Relaxed surfaces of Re3C2Tc (P-3m1)

Miller indices refer to the conventional cell with roughly a = 2.8 Å, c = 19.7 Å. A slab's termination, or an adsorbate's site, needn't be the most stable one. Unless it was free, the lattice is the bulk crystal's, which may come from another functional.

A (10-10) slab (20 C, 30 Re and 10 Tc atoms), relaxed in r2SCAN:
60
Lattice="2.8423 0 0 0 19.6456 0 0 0 25.1865" pbc="T T F"
Re 1.421 1.058 7.386
Tc 1.421 3.849 7.373
Re 1.421 10.873 7.374
Re 1.421 13.683 7.388
C 1.421 7.336 7.454
C 1.421 17.19 7.46
C 0 12.278 7.941
C 0 2.458 7.97
Re 0 5.999 8.09
Re 0 8.733 8.067
Tc 0 15.827 8.068
Re 0 18.54 8.066
Re 0 1.083 9.698
Tc 0 3.842 9.699
Re 0 10.892 9.691
Re 0 13.667 9.691
C 0 7.356 9.765
C 0 17.194 9.76
C 1.421 2.452 10.542
Re 1.421 8.757 10.539
C 1.421 12.287 10.532
Tc 1.421 15.799 10.539
Re 1.421 18.574 10.543
Re 1.421 5.969 10.552
Re 1.421 1.073 12.19
Tc 1.421 3.847 12.194
C 1.421 7.359 12.195
Re 1.421 10.884 12.186
Re 1.421 13.677 12.184
C 1.421 17.194 12.188
C 0 2.452 12.999
Re 0 5.969 13.003
Re 0 8.761 13
C 0 12.287 12.992
Tc 0 15.798 12.992
Re 0 18.572 12.997
Re 0 1.072 14.644
Tc 0 3.847 14.648
Re 0 10.888 14.647
Re 0 13.677 14.634
C 0 17.193 14.645
C 0 7.359 14.654
C 1.421 2.452 15.426
C 1.421 12.29 15.422
Re 1.421 5.978 15.496
Re 1.421 8.754 15.495
Tc 1.421 15.803 15.488
Re 1.421 18.563 15.488
Re 1.421 1.105 17.12
Tc 1.421 3.818 17.119
Re 1.421 10.913 17.12
Re 1.421 13.647 17.096
C 1.421 7.367 17.246
C 1.421 17.188 17.217
C 0 2.455 17.727
C 0 12.309 17.733
Re 0 5.963 17.798
Re 0 8.773 17.812
Tc 0 15.797 17.813
Re 0 18.587 17.801

A (10-10) slab with Tc2 beyond the crystal's formula (36 C, 54 Re and 20 Tc atoms), relaxed in r2SCAN:
110
Lattice="2.8423 0 0 0 39.2912 0 0 0 25.1865" pbc="T T F"
Re 1.421 1.024 7.396
Tc 1.421 3.849 7.369
Re 1.421 10.87 7.392
Re 1.421 13.687 7.39
Re 1.421 20.752 7.396
Tc 1.421 23.613 7.435
C 1.421 7.337 7.481
C 1.421 17.213 7.451
C 1.421 36.74 7.516
C 0 2.456 7.939
C 0 12.281 7.939
C 0 22.14 7.933
Re 0 6.001 8.114
Re 0 8.736 8.096
Tc 0 15.838 8.055
Re 0 18.559 8.058
Re 0 38.205 8.07
Re 0 25.585 8.22
Tc 0 35.495 8.154
Re 0 1.07 9.696
Tc 0 3.836 9.692
Re 0 10.893 9.709
Re 0 13.672 9.684
C 0 17.212 9.747
Re 0 20.753 9.704
Tc 0 23.517 9.726
C 0 26.975 9.698
Re 0 33.374 9.744
C 0 7.359 9.792
Re 0 30.535 9.829
C 0 36.789 9.774
C 1.421 31.955 10.377
C 1.421 2.453 10.529
C 1.421 12.285 10.539
Tc 1.421 15.806 10.52
Re 1.421 18.587 10.535
Re 1.421 28.375 10.494
Re 1.421 38.211 10.534
Re 1.421 5.968 10.564
Re 1.421 8.762 10.556
C 1.421 22.095 10.558
Re 1.421 25.616 10.601
Tc 1.421 35.442 10.591
Re 1.421 30.536 12.125
Re 1.421 1.065 12.182
Tc 1.421 3.837 12.178
C 1.421 7.362 12.222
Re 1.421 10.889 12.228
Re 1.421 13.684 12.159
C 1.421 17.198 12.172
Re 1.421 20.719 12.199
Tc 1.421 23.491 12.22
C 1.421 27.003 12.191
Re 1.421 33.319 12.156
C 1.421 36.849 12.21
C 0 2.442 12.976
Re 0 5.972 13.031
C 0 12.288 12.995
Tc 0 15.8 12.966
Re 0 18.572 12.987
C 0 22.093 13.014
Re 0 25.608 13.027
Re 0 28.402 12.959
C 0 31.929 12.964
Tc 0 35.455 13.008
Re 0 38.226 13.004
Re 0 8.755 13.061
Tc 0 3.849 14.596
Re 0 13.675 14.586
C 0 17.196 14.628
C 0 27.006 14.647
Re 0 30.529 14.631
Re 0 33.323 14.622
Re 0 1.08 14.652
Re 0 10.916 14.693
Re 0 20.704 14.652
Tc 0 23.485 14.667
C 0 36.839 14.657
C 0 7.336 14.81
C 1.421 2.503 15.413
Re 1.421 5.917 15.442
Re 1.421 8.756 15.357
C 1.421 22.079 15.44
C 1.421 31.932 15.395
C 1.421 12.317 15.488
Tc 1.421 15.774 15.461
Re 1.421 18.538 15.482
Re 1.421 25.619 15.503
Re 1.421 28.399 15.477
Tc 1.421 35.455 15.494
Re 1.421 38.221 15.491
Tc 1.421 3.797 17.033
Re 1.421 13.706 16.966
Re 1.421 1.086 17.116
Re 1.421 20.732 17.128
Tc 1.421 23.454 17.131
Re 1.421 30.556 17.09
Re 1.421 33.29 17.073
C 1.421 27.01 17.248
C 1.421 36.836 17.247
C 1.421 17.151 17.254
C 0 2.552 17.671
C 0 22.078 17.736
C 0 31.954 17.705
Tc 0 15.678 17.751
Re 0 18.54 17.79
Re 0 25.604 17.797
Re 0 28.422 17.794
Tc 0 35.443 17.818
Re 0 38.268 17.791

A (10-10) slab with Tc2 beyond the crystal's formula (16 C, 24 Re and 10 Tc atoms), relaxed in r2SCAN:
50
Lattice="2.8423 0 0 0 19.6456 0 0 0 26.007" pbc="T T F"
Tc 0 15.771 7.543
C 0 17.135 8.926
Re 0 1.021 9.034
Tc 0 3.861 8.977
Re 0 10.945 9.013
Re 0 13.739 8.98
C 0 7.377 9.078
C 1.421 2.46 9.507
C 1.421 12.31 9.635
Re 1.421 6.024 9.702
Re 1.421 8.766 9.7
Re 1.421 18.535 9.702
Tc 1.421 15.803 9.85
Re 1.421 1.068 11.316
Tc 1.421 3.844 11.284
Re 1.421 10.898 11.345
C 1.421 7.372 11.38
Re 1.421 13.68 11.392
C 1.421 17.186 11.426
C 0 2.443 12.134
Re 0 5.978 12.145
Re 0 8.768 12.161
C 0 12.286 12.196
Re 0 18.569 12.179
Tc 0 15.796 12.256
Re 0 1.076 13.828
Tc 0 3.849 13.751
C 0 7.359 13.811
Re 0 10.877 13.846
Re 0 13.668 13.862
C 0 17.202 13.873
C 1.421 2.459 14.581
Re 1.421 5.966 14.614
C 1.421 12.274 14.627
Re 1.421 8.747 14.662
Tc 1.421 15.802 14.723
Re 1.421 18.578 14.691
Tc 1.421 3.843 16.157
Re 1.421 1.11 16.305
Re 1.421 10.879 16.307
Re 1.421 13.621 16.304
C 1.421 7.336 16.372
C 1.421 17.185 16.5
C 0 12.269 16.929
Re 0 5.907 17.027
Re 0 8.701 16.994
Tc 0 15.784 17.029
Re 0 18.625 16.973
C 0 2.511 17.081
Tc 0 3.874 18.464

A (10-10) slab with Re3Tc beyond the crystal's formula (18 C, 30 Re and 10 Tc atoms), relaxed in r2SCAN:
58
Lattice="2.8423 0 0 0 19.6456 0 0 0 25.1865" pbc="T T F"
Re 1.421 0.973 7.383
Tc 1.421 3.828 7.373
C 1.421 7.349 7.448
Re 1.421 10.899 7.383
Re 1.421 13.763 7.416
C 0 2.419 7.9
C 0 12.316 7.93
Re 0 6.006 8.075
Re 0 8.749 8.062
Tc 0 15.804 8.141
Re 0 18.571 8.149
Re 0 1.06 9.689
Tc 0 3.824 9.677
Re 0 10.905 9.696
Re 0 13.677 9.706
C 0 17.188 9.717
C 0 7.355 9.754
C 1.421 2.453 10.525
Re 1.421 5.967 10.533
Re 1.421 8.764 10.535
C 1.421 12.291 10.545
Tc 1.421 15.807 10.56
Re 1.421 18.563 10.557
Re 1.421 1.074 12.181
Tc 1.421 3.844 12.175
C 1.421 7.353 12.183
Re 1.421 10.886 12.193
Re 1.421 13.678 12.203
C 1.421 17.197 12.194
C 0 2.449 12.992
Re 0 5.968 12.984
Re 0 8.759 12.994
C 0 12.293 13.003
Tc 0 15.802 13.011
Re 0 18.572 13.006
Re 0 1.082 14.63
Tc 0 3.839 14.627
C 0 7.355 14.642
Re 0 10.882 14.651
Re 0 13.679 14.653
C 0 17.192 14.662
C 1.421 12.29 15.432
C 1.421 2.458 15.47
Re 1.421 5.968 15.48
Re 1.421 8.74 15.491
Tc 1.421 15.822 15.51
Re 1.421 18.585 15.497
Re 1.421 1.074 17.037
Tc 1.421 3.842 17.045
Re 1.421 10.897 17.125
Re 1.421 13.639 17.112
C 1.421 7.33 17.256
C 1.421 17.227 17.287
C 0 12.297 17.739
Re 0 5.883 17.77
Re 0 8.747 17.804
Tc 0 15.817 17.813
Re 0 18.673 17.803

A (10-10) slab with C2Re2Tc2 beyond the crystal's formula (34 C, 50 Re and 18 Tc atoms), relaxed in r2SCAN:
102
Lattice="2.8423 0 0 0 39.2912 0 0 0 27.6479" pbc="T T F"
C 1.421 17.157 7.548
Tc 0 15.809 8.202
Re 0 18.481 8.189
Re 0 20.634 9.73
Re 0 13.719 9.804
C 0 17.163 9.807
Tc 0 23.444 9.762
Re 0 30.516 9.81
Re 0 33.34 9.828
Re 0 1.076 9.859
Tc 0 3.872 9.858
Re 0 10.914 9.86
C 0 26.966 9.873
C 0 36.853 9.922
C 0 7.37 9.961
C 1.421 2.478 10.442
C 1.421 22.064 10.374
C 1.421 31.928 10.357
C 1.421 12.303 10.478
Re 1.421 25.63 10.502
Re 1.421 28.371 10.492
Tc 1.421 35.482 10.521
Re 1.421 38.2 10.534
Re 1.421 6.023 10.587
Re 1.421 8.76 10.573
Tc 1.421 15.784 10.623
Re 1.421 18.544 10.597
Re 1.421 20.703 12.136
Tc 1.421 23.472 12.091
Re 1.421 30.529 12.119
Re 1.421 33.311 12.124
Re 1.421 1.09 12.165
Tc 1.421 3.854 12.179
Re 1.421 10.909 12.192
Re 1.421 13.684 12.218
C 1.421 26.991 12.177
C 1.421 36.844 12.215
C 1.421 7.371 12.261
C 1.421 17.187 12.259
C 0 22.086 12.936
C 0 2.459 13.01
Re 0 5.982 13.033
Re 0 8.778 13.029
C 0 12.299 13.037
Re 0 18.566 13.042
Re 0 25.6 12.953
Re 0 28.39 12.952
C 0 31.925 12.958
Tc 0 35.442 12.975
Re 0 38.221 12.994
Tc 0 15.805 13.069
Re 0 20.726 14.606
Tc 0 23.487 14.579
C 0 26.992 14.611
Re 0 30.514 14.619
Re 0 33.309 14.615
C 0 36.832 14.638
Re 0 1.07 14.654
Tc 0 3.849 14.673
C 0 7.367 14.69
Re 0 10.901 14.695
Re 0 13.691 14.695
C 0 17.206 14.712
C 1.421 2.447 15.433
C 1.421 22.105 15.389
Re 1.421 25.607 15.43
C 1.421 31.921 15.387
Re 1.421 5.98 15.524
Re 1.421 8.762 15.529
C 1.421 12.3 15.47
Re 1.421 18.589 15.512
Re 1.421 28.383 15.455
Tc 1.421 35.437 15.469
Re 1.421 38.201 15.483
Tc 1.421 15.82 15.557
Tc 1.421 23.507 17.025
Re 1.421 1.091 17.114
Tc 1.421 3.809 17.127
Re 1.421 13.661 17.146
Re 1.421 20.747 17.051
Re 1.421 30.531 17.074
Re 1.421 33.268 17.061
Re 1.421 10.92 17.156
C 1.421 26.988 17.17
C 1.421 36.813 17.206
C 1.421 7.364 17.291
C 1.421 17.228 17.274
C 0 2.439 17.726
C 0 31.921 17.687
Re 0 5.952 17.82
Re 0 8.775 17.838
C 0 12.326 17.775
C 0 22.128 17.841
Re 0 25.572 17.844
Re 0 28.377 17.788
Tc 0 35.419 17.79
Re 0 38.215 17.789
Tc 0 15.847 17.886
Re 0 18.657 17.918
Tc 0 23.483 19.446
Re 0 20.81 19.459
C 1.421 22.135 20.1

A (10-10) slab with Tc4 beyond the crystal's formula (36 C, 54 Re and 22 Tc atoms), relaxed in r2SCAN:
112
Lattice="2.8423 0 0 0 39.2912 0 0 0 28.4684" pbc="T T F"
Tc 0 15.752 7.542
C 0 17.129 8.908
Re 0 1.044 9.043
Tc 0 3.878 9.031
Re 0 13.723 8.994
Re 0 20.695 9.033
Tc 0 23.576 9.023
Re 0 10.929 9.065
C 0 36.762 9.146
C 0 7.374 9.157
C 1.421 22.108 9.502
C 1.421 2.478 9.582
C 1.421 12.301 9.675
Re 1.421 18.538 9.682
Re 1.421 38.225 9.709
Re 1.421 6.029 9.779
Re 1.421 8.766 9.777
Tc 1.421 15.796 9.84
Re 1.421 25.559 9.804
Tc 1.421 35.514 9.779
Re 1.421 1.083 11.342
Tc 1.421 3.851 11.349
Re 1.421 20.727 11.325
Tc 1.421 23.498 11.316
C 1.421 26.966 11.272
Re 1.421 10.897 11.404
Re 1.421 13.676 11.406
C 1.421 17.193 11.406
Re 1.421 30.542 11.429
Re 1.421 33.384 11.358
C 1.421 36.8 11.406
C 1.421 7.373 11.464
C 0 31.962 11.98
Re 0 28.376 12.074
C 0 2.463 12.18
Re 0 5.98 12.231
Re 0 8.774 12.238
C 0 12.288 12.241
Re 0 18.569 12.173
C 0 22.08 12.16
Re 0 25.609 12.178
Tc 0 35.449 12.216
Re 0 38.219 12.171
Tc 0 15.797 12.251
Re 0 30.535 13.722
Re 0 1.067 13.828
Tc 0 3.841 13.836
Re 0 20.711 13.819
Tc 0 23.483 13.801
C 0 27.004 13.768
Re 0 33.319 13.769
C 0 36.85 13.842
C 0 7.366 13.898
Re 0 10.892 13.923
Re 0 13.68 13.866
C 0 17.21 13.852
Re 1.421 28.399 14.545
C 1.421 2.442 14.627
Re 1.421 18.58 14.649
C 1.421 22.081 14.616
Re 1.421 25.611 14.603
C 1.421 31.925 14.57
Tc 1.421 35.45 14.632
Re 1.421 38.224 14.641
Re 1.421 5.973 14.699
Re 1.421 8.756 14.747
C 1.421 12.288 14.701
Tc 1.421 15.808 14.668
Tc 1.421 23.494 16.218
C 1.421 27.003 16.227
Re 1.421 30.517 16.23
Re 1.421 33.311 16.237
Re 1.421 1.072 16.297
Tc 1.421 3.842 16.253
Re 1.421 13.682 16.291
C 1.421 17.212 16.309
Re 1.421 20.722 16.296
C 1.421 36.828 16.288
Re 1.421 10.916 16.394
C 1.421 7.329 16.488
Re 0 8.75 17.04
C 0 31.919 17.004
C 0 2.492 17.062
Re 0 5.907 17.111
Re 0 18.565 17.144
C 0 22.098 17.063
Re 0 25.616 17.063
Re 0 28.395 17.064
Tc 0 35.441 17.12
Re 0 38.208 17.127
C 0 12.325 17.197
Tc 0 15.793 17.153
Tc 0 23.495 18.629
Tc 0 3.777 18.689
Re 0 13.733 18.665
Re 0 30.526 18.691
Re 0 33.262 18.689
Re 0 1.066 18.76
Re 0 20.753 18.787
C 0 26.99 18.793
C 0 36.813 18.886
C 0 17.183 18.967
C 1.421 2.53 19.322
C 1.421 31.917 19.311
Tc 1.421 15.715 19.445
Re 1.421 18.596 19.435
Re 1.421 28.362 19.403
Tc 1.421 35.413 19.437
Re 1.421 38.247 19.425
Re 1.421 25.568 19.474
C 1.421 22.162 19.561
Tc 1.421 23.54 20.927

A (10-10) slab with C2Re2Tc2 beyond the crystal's formula (18 C, 26 Re and 10 Tc atoms), relaxed in r2SCAN:
54
Lattice="2.8423 0 0 0 19.6456 0 0 0 25.1865" pbc="T T F"
Re 1.421 1.025 7.385
Tc 1.421 3.872 7.383
C 1.421 7.424 7.509
C 1.421 17.091 7.523
C 0 2.445 7.93
Re 0 5.968 8.099
Tc 0 15.843 8.149
Re 0 18.562 8.077
Re 0 8.695 8.169
Re 0 1.073 9.696
Tc 0 3.84 9.693
Re 0 10.855 9.729
Re 0 13.71 9.745
C 0 7.406 9.786
C 0 17.14 9.772
C 1.421 12.287 10.357
C 1.421 2.444 10.532
Re 1.421 5.972 10.547
Re 1.421 18.563 10.537
Re 1.421 8.76 10.591
Tc 1.421 15.793 10.586
Re 1.421 10.89 12.144
Re 1.421 13.674 12.15
Re 1.421 1.07 12.182
Tc 1.421 3.846 12.181
C 1.421 7.35 12.236
C 1.421 17.203 12.207
C 0 2.442 12.979
Re 0 5.972 13.037
Re 0 8.755 13.042
C 0 12.295 12.951
Tc 0 15.8 13.006
Re 0 18.576 13.005
Re 0 1.083 14.649
Tc 0 3.853 14.6
Re 0 10.885 14.595
Re 0 13.674 14.639
C 0 17.201 14.655
C 0 7.359 14.829
C 1.421 2.506 15.415
Re 1.421 5.936 15.442
C 1.421 12.24 15.4
Re 1.421 8.791 15.458
Tc 1.421 15.805 15.493
Re 1.421 18.572 15.49
Tc 1.421 3.802 17.037
Re 1.421 10.95 17.018
Re 1.421 1.083 17.109
Re 1.421 13.678 17.088
C 1.421 17.2 17.257
C 0 2.554 17.664
C 0 12.222 17.677
Tc 0 15.774 17.804
Re 0 18.621 17.801

A (10-10) slab with C2Re2Tc4 beyond the crystal's formula (34 C, 50 Re and 20 Tc atoms), relaxed in r2SCAN:
104
Lattice="2.8423 0 0 0 39.2912 0 0 0 27.6479" pbc="T T F"
C 1.421 17.192 7.532
Tc 0 15.841 8.179
Re 0 18.512 8.182
Tc 0 35.401 8.375
Re 0 20.656 9.735
Tc 0 3.854 9.793
Re 0 10.932 9.811
Re 0 13.741 9.768
C 0 17.185 9.794
Tc 0 23.471 9.788
Re 0 33.369 9.816
C 0 36.77 9.754
Re 0 1.012 9.856
C 0 7.375 9.882
C 0 27.001 9.917
Re 0 30.573 9.856
C 1.421 2.456 10.315
C 1.421 12.32 10.432
C 1.421 22.084 10.386
Re 1.421 6.025 10.512
Re 1.421 8.768 10.5
Re 1.421 25.657 10.534
Re 1.421 28.4 10.543
C 1.421 31.942 10.473
Re 1.421 38.171 10.526
Tc 1.421 15.801 10.601
Re 1.421 18.562 10.591
Tc 1.421 35.437 10.68
Re 1.421 1.066 12.135
Tc 1.421 3.844 12.096
Re 1.421 10.914 12.138
Re 1.421 20.712 12.142
Tc 1.421 23.483 12.113
C 1.421 7.378 12.184
Re 1.421 13.691 12.183
C 1.421 17.195 12.245
C 1.421 27.002 12.219
Re 1.421 30.531 12.188
Re 1.421 33.315 12.226
C 1.421 36.826 12.253
C 0 2.445 12.948
C 0 22.092 12.949
Re 0 5.984 12.952
Re 0 8.779 12.963
C 0 12.3 12.992
Tc 0 15.807 13.046
Re 0 18.569 13.037
Re 0 25.608 12.987
Re 0 28.399 13.004
C 0 31.924 13.034
Re 0 38.212 13.001
Tc 0 35.437 13.085
Re 0 1.079 14.647
Tc 0 3.854 14.563
C 0 7.368 14.614
Re 0 10.893 14.644
Re 0 20.722 14.611
Tc 0 23.484 14.602
Re 0 13.683 14.661
C 0 17.199 14.699
C 0 26.991 14.656
Re 0 30.512 14.685
Re 0 33.307 14.696
C 0 36.847 14.7
C 1.421 2.466 15.395
Re 1.421 5.977 15.422
C 1.421 12.29 15.429
C 1.421 22.097 15.403
Re 1.421 8.76 15.46
Tc 1.421 15.808 15.535
Re 1.421 18.579 15.506
Re 1.421 25.601 15.465
Re 1.421 28.377 15.51
C 1.421 31.914 15.464
Re 1.421 38.225 15.513
Tc 1.421 35.447 15.551
Tc 1.421 3.854 16.968
Tc 1.421 23.49 17.047
Re 1.421 1.12 17.122
Re 1.421 10.891 17.105
Re 1.421 13.634 17.114
Re 1.421 20.729 17.057
Re 1.421 30.524 17.148
Re 1.421 33.266 17.136
C 1.421 7.349 17.174
C 1.421 26.971 17.216
C 1.421 17.207 17.262
C 1.421 36.836 17.333
C 0 12.29 17.731
Re 0 5.922 17.832
Re 0 8.718 17.792
Re 0 28.36 17.837
C 0 31.916 17.766
Re 0 38.279 17.792
C 0 2.522 17.894
Tc 0 15.821 17.86
Re 0 18.635 17.913
C 0 22.106 17.854
Re 0 25.55 17.88
Tc 0 35.437 17.855
Tc 0 3.89 19.273
Re 0 20.78 19.466
Tc 0 23.451 19.469
C 1.421 22.099 20.116

A (10-10) slab with Re2 beyond the crystal's formula (36 C, 56 Re and 18 Tc atoms), relaxed in r2SCAN:
110
Lattice="2.8423 0 0 0 39.2912 0 0 0 25.1865" pbc="T T F"
Re 1.421 30.512 7.339
Re 1.421 1.092 7.398
Tc 1.421 3.884 7.399
Re 1.421 10.932 7.439
C 1.421 26.918 7.423
Re 1.421 33.349 7.354
C 1.421 36.864 7.449
C 1.421 7.376 7.494
Re 1.421 13.803 7.49
C 0 31.94 7.87
C 0 2.488 7.99
C 0 12.349 7.954
Re 0 28.403 8.003
Tc 0 35.494 8.05
Re 0 6.035 8.124
Re 0 8.773 8.112
Re 0 25.675 8.106
Re 0 38.211 8.062
Tc 0 15.803 8.252
Re 0 30.534 9.643
Re 0 1.1 9.707
Tc 0 3.863 9.721
Re 0 10.92 9.747
Tc 0 23.509 9.678
C 0 26.956 9.713
Re 0 33.317 9.654
C 0 36.85 9.748
C 0 7.383 9.806
Re 0 13.701 9.771
C 0 17.143 9.776
Re 0 20.68 9.833
C 1.421 22.089 10.35
Re 1.421 18.53 10.537
Re 1.421 25.602 10.521
Re 1.421 28.399 10.472
C 1.421 31.939 10.488
Tc 1.421 35.449 10.517
Re 1.421 38.23 10.537
C 1.421 2.467 10.558
Re 1.421 5.987 10.587
Re 1.421 8.777 10.587
C 1.421 12.291 10.591
Tc 1.421 15.803 10.642
Tc 1.421 23.483 12.081
C 1.421 27.001 12.145
Re 1.421 30.521 12.136
Re 1.421 33.315 12.149
Re 1.421 1.077 12.197
Tc 1.421 3.855 12.217
C 1.421 7.371 12.237
Re 1.421 10.89 12.245
Re 1.421 13.677 12.249
C 1.421 17.198 12.248
Re 1.421 20.716 12.156
C 1.421 36.838 12.174
C 0 22.094 12.938
Re 0 25.615 12.937
Re 0 28.402 12.942
C 0 31.921 12.949
C 0 2.453 13.013
Re 0 5.976 13.037
C 0 12.291 13.041
Re 0 18.576 13.03
Tc 0 35.436 12.97
Re 0 38.214 12.989
Re 0 8.77 13.051
Tc 0 15.808 13.106
Tc 0 23.488 14.544
Re 0 1.062 14.649
Re 0 20.761 14.65
C 0 27.001 14.595
Re 0 30.514 14.599
Re 0 33.304 14.599
C 0 36.824 14.629
Tc 0 3.842 14.669
C 0 7.352 14.699
Re 0 10.892 14.714
Re 0 13.689 14.665
C 0 17.202 14.837
C 1.421 2.441 15.438
Re 1.421 18.611 15.353
C 1.421 22.148 15.41
Re 1.421 25.591 15.416
Re 1.421 28.371 15.44
C 1.421 31.908 15.381
Re 1.421 5.975 15.533
Re 1.421 8.757 15.543
C 1.421 12.336 15.473
Tc 1.421 15.782 15.509
Tc 1.421 35.428 15.466
Re 1.421 38.191 15.479
Tc 1.421 23.488 16.934
Re 1.421 1.08 17.124
Tc 1.421 3.797 17.137
Re 1.421 13.616 17.081
Re 1.421 30.518 17.075
Re 1.421 33.256 17.062
Re 1.421 10.888 17.183
C 1.421 26.942 17.232
C 1.421 36.803 17.197
C 1.421 7.352 17.316
C 0 2.428 17.737
Re 0 25.488 17.696
Re 0 28.359 17.747
C 0 31.915 17.693
Re 0 5.942 17.832
Re 0 8.78 17.847
C 0 12.374 17.764
Tc 0 35.407 17.787
Re 0 38.199 17.789

A (10-10) slab with Re2 beyond the crystal's formula (36 C, 56 Re and 18 Tc atoms), relaxed in r2SCAN:
110
Lattice="2.8423 0 0 0 39.2912 0 0 0 25.1865" pbc="T T F"
Re 1.421 0.976 7.423
Tc 1.421 3.818 7.417
Re 1.421 10.85 7.387
Re 1.421 13.669 7.396
Re 1.421 20.696 7.382
Tc 1.421 23.521 7.397
C 1.421 7.316 7.498
C 1.421 17.184 7.465
C 1.421 27.074 7.482
C 0 12.26 7.936
C 0 22.094 7.933
C 0 2.42 7.954
Re 0 5.976 8.138
Re 0 8.71 8.103
Tc 0 15.82 8.07
Re 0 18.535 8.072
Re 0 25.619 8.079
Re 0 28.34 8.15
Re 0 38.266 8.176
Re 0 1.062 9.724
Tc 0 3.825 9.739
Re 0 10.879 9.7
Re 0 13.658 9.692
Re 0 20.727 9.696
Tc 0 23.492 9.696
Re 0 30.488 9.714
C 0 36.886 9.668
C 0 7.333 9.808
C 0 17.189 9.765
C 0 27.05 9.767
Re 0 33.321 9.81
C 1.421 31.91 10.362
C 1.421 12.285 10.533
Tc 1.421 15.792 10.542
Re 1.421 18.57 10.547
C 1.421 22.087 10.538
Re 1.421 25.619 10.533
Tc 1.421 35.48 10.461
C 1.421 2.462 10.572
Re 1.421 5.953 10.591
Re 1.421 8.746 10.563
Re 1.421 28.408 10.576
Re 1.421 38.22 10.569
Re 1.421 30.539 12.139
Re 1.421 33.318 12.098
Re 1.421 1.074 12.192
C 1.421 7.349 12.239
Re 1.421 10.882 12.183
Re 1.421 13.674 12.186
C 1.421 17.189 12.192
Re 1.421 20.722 12.19
Tc 1.421 23.5 12.19
C 1.421 27.003 12.203
C 1.421 36.838 12.158
Tc 1.421 3.845 12.263
C 0 31.942 12.947
Tc 0 35.446 12.924
C 0 2.453 13.028
Re 0 8.752 13.048
C 0 12.288 12.983
Tc 0 15.791 12.996
Re 0 18.569 12.997
C 0 22.102 12.994
Re 0 25.617 13.001
Re 0 28.409 13.004
Re 0 38.217 12.995
Re 0 5.974 13.088
Re 0 1.071 14.618
Re 0 10.883 14.611
C 0 17.204 14.649
Re 0 20.721 14.639
Tc 0 23.499 14.644
Re 0 30.545 14.624
Re 0 33.339 14.596
C 0 36.83 14.615
Tc 0 3.811 14.726
Re 0 13.672 14.654
C 0 27.007 14.653
C 0 7.381 14.825
Re 1.421 5.971 15.376
C 1.421 12.242 15.42
C 1.421 22.103 15.421
C 1.421 31.958 15.379
Tc 1.421 35.467 15.447
C 1.421 2.405 15.519
Re 1.421 8.803 15.473
Tc 1.421 15.799 15.491
Re 1.421 18.565 15.491
Re 1.421 25.633 15.494
Re 1.421 28.412 15.486
Re 1.421 38.229 15.462
Re 1.421 1.025 17.01
Re 1.421 10.951 17.036
Re 1.421 33.315 17.049
Re 1.421 13.672 17.108
Re 1.421 20.756 17.114
Tc 1.421 23.472 17.116
Re 1.421 30.582 17.083
C 1.421 36.871 17.233
C 1.421 17.197 17.253
C 1.421 27.032 17.25
C 0 12.217 17.704
C 0 22.107 17.721
C 0 31.975 17.688
Tc 0 15.77 17.789
Re 0 18.595 17.804
Re 0 25.622 17.79
Re 0 28.441 17.799
Tc 0 35.473 17.769
Re 0 38.316 17.763

A (10-10) slab with Re8Tc8 beyond the crystal's formula (28 C, 50 Re and 22 Tc atoms), relaxed in r2SCAN:
100
Lattice="2.8423 0 0 0 39.2912 0 0 0 27.6479" pbc="T T F"
Tc 1.421 5.487 8.079
Tc 0 15.784 8.343
Tc 0 35.376 8.39
Re 0 7.496 8.822
Tc 0 3.863 9.669
C 0 17.153 9.727
Re 0 1.011 9.835
Re 0 10.889 9.792
Re 0 13.735 9.768
Tc 0 23.584 9.819
Re 0 33.353 9.837
C 0 36.753 9.761
Re 0 20.706 9.856
Re 0 30.507 9.879
C 1.421 2.431 10.349
C 1.421 12.29 10.415
C 1.421 22.138 10.352
C 1.421 31.916 10.441
Re 1.421 5.959 10.502
Re 1.421 8.822 10.527
Re 1.421 18.556 10.51
Re 1.421 38.165 10.528
Tc 1.421 15.813 10.639
Re 1.421 25.629 10.612
Re 1.421 28.415 10.616
Tc 1.421 35.424 10.697
Re 1.421 1.053 12.133
Tc 1.421 3.834 12.098
C 1.421 7.379 12.114
Re 1.421 10.924 12.146
Re 1.421 20.735 12.145
Tc 1.421 23.497 12.13
Re 1.421 13.694 12.175
C 1.421 17.199 12.222
C 1.421 27.012 12.178
Re 1.421 30.521 12.193
Re 1.421 33.301 12.247
C 1.421 36.822 12.26
C 0 2.438 12.934
Re 0 5.987 12.937
Re 0 8.775 12.954
C 0 12.309 12.994
Tc 0 15.804 13.046
Re 0 18.578 12.984
C 0 22.089 12.978
Re 0 25.624 12.998
Re 0 28.397 13.022
C 0 31.918 13.047
Re 0 38.207 13.008
Tc 0 35.432 13.105
Tc 0 3.859 14.543
Re 0 1.084 14.64
C 0 7.373 14.6
Re 0 10.895 14.626
Re 0 13.667 14.65
Tc 0 23.487 14.602
C 0 17.202 14.67
Re 0 20.714 14.664
C 0 26.983 14.654
Re 0 30.516 14.693
Re 0 33.304 14.711
C 0 36.853 14.714
C 1.421 2.47 15.388
Re 1.421 5.99 15.401
C 1.421 22.092 15.426
Re 1.421 8.771 15.455
C 1.421 12.28 15.47
Tc 1.421 15.794 15.518
Re 1.421 18.556 15.503
Re 1.421 25.597 15.473
Re 1.421 28.367 15.502
C 1.421 31.912 15.534
Tc 1.421 35.457 15.549
Re 1.421 38.239 15.515
Tc 1.421 3.867 16.95
Re 1.421 10.876 17.032
Re 1.421 13.662 17.036
Tc 1.421 23.478 17.009
Re 1.421 1.127 17.12
Re 1.421 20.735 17.138
Re 1.421 30.469 17.121
Re 1.421 33.332 17.146
C 1.421 7.375 17.207
C 1.421 27.001 17.233
C 1.421 17.154 17.296
C 1.421 36.86 17.299
Re 0 5.939 17.811
Re 0 8.785 17.769
Tc 0 15.708 17.828
Re 0 18.585 17.792
Re 0 38.28 17.813
C 0 2.538 17.887
C 0 22.138 17.921
Re 0 25.557 17.88
Re 0 28.402 17.856
Tc 0 35.428 17.979
Re 0 31.795 18.826
Tc 0 3.915 19.258
Tc 0 23.507 19.305
Tc 1.421 33.804 19.569
